Relaxed structures from a DFT study of these cases:
- solid IrF6; molecular crystal, 4 formula units per primitive cell
- gaseous IrF6; 4 formula units per primitive cell

They can include metastable forms, forms that only their symmetry keeps from distorting, and reference structures, such as a clean host or a free molecule. Many lattices were held, and may come from another functional.

The crystal (IrF6, net moment 12 μB), relaxed in rev-vdW-DF2 with the lattice free:
{"group": "Pnma", "cell": {"a": 9.449, "b": 8.624, "c": 5.013}, "sites": [["F", "4c", 0.0094, 0.75, 0.7888], ["F", "4c", 0.2414, 0.75, 0.3962], ["F", "8d", 0.0119, 0.5964, 0.2468], ["F", "8d", 0.2399, 0.5965, 0.9378], ["Ir", "4c", 0.1258, 0.75, 0.0918]]}

A free molecule (6 F and 1 Ir atoms, net moment 3 μB), relaxed in rev-vdW-DF2:
7
pbc="F F F"
F 0.777 1.112 1.293
F -1.058 -0.799 1.324
F 1.337 -1.279 0.296
F -1.337 1.279 -0.296
F 1.058 0.799 -1.324
F -0.777 -1.112 -1.293
Ir 0 0 0
